Relaxed structures: Im-3m Na(110) on I4/mcm Hf2Ge(211)

7 cells of Na(110) on 2 of Hf2Ge(211), with [3-31] along [11-3]; the film is strained by +4.8% and −2.4% in the plane and −0.5% along its normal. The learned potential PET-MAD placed the film on the substrate, for up to three pairs of terminations. DFT then relaxed up to 6 Å on each side of the interface, with the rest of the substrate held and the rest of the film rigid, and the same atoms of each slab alone.

The interface (Ge20Hf40Na28), relaxed in r2SCAN+rVV10:
88
Lattice="3.8817 8.2919 0 -10.683 0 0 0 0 35.84" pbc="T T F"
Ge -6.037 1.463 6.533
Ge -0.696 1.463 6.533
Hf -3.487 5.146 7.028
Hf 1.855 5.146 7.028
Hf -6.266 7.273 7.29
Hf -0.924 7.273 7.29
Hf -8.806 1.94 7.398
Hf -3.464 1.94 7.398
Hf -6.259 3.979 7.719
Hf -0.917 3.979 7.719
Ge -3.555 7.856 7.754
Ge 1.787 7.856 7.754
Ge -4.869 5.925 9.246
Ge 0.473 5.925 9.246
Hf -6.027 1.394 9.453
Hf -0.685 1.394 9.453
Hf -8.824 3.535 9.78
Hf -3.482 3.535 9.78
Hf -7.547 6.423 9.915
Hf -2.205 6.423 9.915
Hf -8.848 0.246 10.214
Hf -3.507 0.246 10.214
Ge -6.154 4.028 10.516
Ge -0.813 4.028 10.516
Ge -7.448 2.13 11.783
Ge -2.107 2.13 11.783
Hf -4.739 5.916 12.026
Hf 0.602 5.916 12.026
Hf -2.19 8.032 12.335
Hf 3.152 8.032 12.335
Hf -4.778 2.624 12.513
Hf 0.564 2.624 12.513
Hf -7.569 4.74 12.822
Hf -2.228 4.74 12.822
Ge -8.742 0.235 13.066
Ge -3.401 0.235 13.066
Ge -0.821 6.632 14.327
Ge -6.155 6.632 14.35
Hf -7.342 2.108 14.645
Hf -1.997 2.114 14.625
Hf -4.781 4.24 14.942
Hf 0.567 4.243 14.929
Hf -3.495 7.124 15.083
Hf 1.85 7.103 15.056
Hf -10.149 0.972 15.414
Hf -4.802 0.976 15.402
Ge -7.454 4.708 15.602
Ge -2.123 4.712 15.587
Ge -8.763 2.808 17.077
Ge -3.404 2.816 17.052
Hf -0.764 6.629 17.095
Hf -6.131 6.638 17.174
Hf -2.065 0.433 17.409
Hf -7.398 0.432 17.498
Hf -6.061 3.394 17.606
Hf -0.723 3.443 17.587
Hf -3.517 5.52 17.786
Hf 1.827 5.514 17.773
Ge -4.798 0.826 18.281
Ge -10.238 0.884 18.316
Na -2.951 2.772 20.114
Na -9.188 3.006 20.267
Na -1.123 6.152 20.297
Na -6.168 4.929 20.517
Na -4.838 7.731 20.486
Na 2.186 7.695 20.555
Na -5.91 1.372 20.877
Na -0.142 1.659 23.326
Na -3.599 4.115 23.342
Na 0.228 5.21 23.425
Na -3.652 0.512 23.562
Na -7.268 2.9 23.603
Na -3.322 7.59 23.611
Na -6.948 6.456 23.656
Na -9.024 0.477 26.452
Na -5.417 1.662 26.452
Na -1.81 2.846 26.452
Na 1.797 4.031 26.452
Na -5.279 5.215 26.452
Na -1.672 6.4 26.452
Na 1.934 7.585 26.452
Na -3.682 0.481 29.392
Na -0.075 1.666 29.392
Na -7.151 2.85 29.392
Na -3.544 4.035 29.392
Na 0.062 5.219 29.392
Na -7.014 6.404 29.392
Na -3.407 7.588 29.392

The strained slab of Im-3m Na(110) alone (Na28), relaxed in r2SCAN+rVV10:
28
Lattice="3.8817 8.2919 0 -10.683 0 0 0 0 22.4" pbc="T T F"
Na -9.033 0.474 6.816
Na -5.415 1.661 6.835
Na -1.801 2.849 6.819
Na 1.804 4.027 6.826
Na -5.285 5.217 6.832
Na -1.684 6.396 6.819
Na 1.931 7.583 6.833
Na -3.693 0.474 9.715
Na -0.089 1.652 9.706
Na -7.165 2.835 9.713
Na -3.551 4.02 9.706
Na 0.056 5.214 9.703
Na -7.017 6.393 9.711
Na -3.417 7.576 9.704
Na -9.032 0.465 12.644
Na -5.425 1.649 12.644
Na -1.818 2.834 12.644
Na 1.789 4.018 12.644
Na -5.287 5.203 12.644
Na -1.68 6.388 12.644
Na 1.926 7.572 12.644
Na -3.69 0.469 15.584
Na -0.083 1.653 15.584
Na -7.159 2.838 15.584
Na -3.552 4.022 15.584
Na 0.054 5.207 15.584
Na -7.022 6.392 15.584
Na -3.415 7.576 15.584
